Relaxed crystal structures

CsBa2Cl5 (I4/mcm), relaxed in r2SCAN+rVV10:
{"group": "I4/mcm", "cell": {"a": 8.565, "c": 14.065}, "sites": [["Cs", "4a", 0, 0, 0.25], ["Ba", "8h", 0.1578, 0.6578, 0], ["Cl", "4c", 0, 0, 0], ["Cl", "16l", 0.1454, 0.6454, 0.3678]]}

CsBa2BrCl4 (I4/mcm), relaxed in r2SCAN+rVV10:
{"group": "I4/mcm", "cell": {"a": 8.697, "c": 14.274}, "sites": [["Cs", "4a", 0, 0, 0.25], ["Ba", "8h", 0.1557, 0.6557, 0], ["Br", "4c", 0, 0, 0], ["Cl", "16l", 0.1458, 0.6458, 0.3708]]}

CsBa2Br4Cl (I4/mcm), relaxed in r2SCAN+rVV10:
{"group": "I4/mcm", "cell": {"a": 8.807, "c": 14.6}, "sites": [["Cs", "4a", 0, 0, 0.25], ["Ba", "8h", 0.1589, 0.6589, 0], ["Cl", "4c", 0, 0, 0], ["Br", "16l", 0.146, 0.646, 0.3628]]}

CsSr2Br5 (I4/mcm), relaxed in r2SCAN+rVV10:
{"group": "I4/mcm", "cell": {"a": 8.546, "c": 14.794}, "sites": [["Cs", "4a", 0, 0, 0.25], ["Sr", "8h", 0.1585, 0.6585, 0], ["Br", "4c", 0, 0, 0], ["Br", "16l", 0.1463, 0.6463, 0.3707]]}

RbSr2I4Br (I4/mcm), relaxed in r2SCAN+rVV10:
{"group": "I4/mcm", "cell": {"a": 8.9, "c": 15.4}, "sites": [["Rb", "4a", 0, 0, 0.25], ["Sr", "8h", 0.1575, 0.6575, 0], ["Br", "4c", 0, 0, 0], ["I", "16l", 0.1509, 0.6509, 0.3618]]}

KSr2I4Br (I4/mcm), relaxed in r2SCAN+rVV10:
{"group": "I4/mcm", "cell": {"a": 8.842, "c": 15.287}, "sites": [["K", "4a", 0, 0, 0.25], ["Sr", "8h", 0.157, 0.657, 0], ["Br", "4c", 0, 0, 0], ["I", "16l", 0.152, 0.652, 0.3599]]}

KBa2Br5 (I4/mcm), relaxed in r2SCAN+rVV10:
{"group": "I4/mcm", "cell": {"a": 8.902, "c": 13.808}, "sites": [["K", "4a", 0, 0, 0.25], ["Ba", "8h", 0.1552, 0.6552, 0], ["Br", "4c", 0, 0, 0], ["Br", "16l", 0.1483, 0.6483, 0.3567]]}

CsRa2Cl5 (I4/mcm), relaxed in r2SCAN+rVV10:
{"group": "I4/mcm", "cell": {"a": 8.806, "c": 13.931}, "sites": [["Cs", "4a", 0, 0, 0.25], ["Ra", "8h", 0.157, 0.657, 0], ["Cl", "4c", 0, 0, 0], ["Cl", "16l", 0.1457, 0.6457, 0.3639]]}
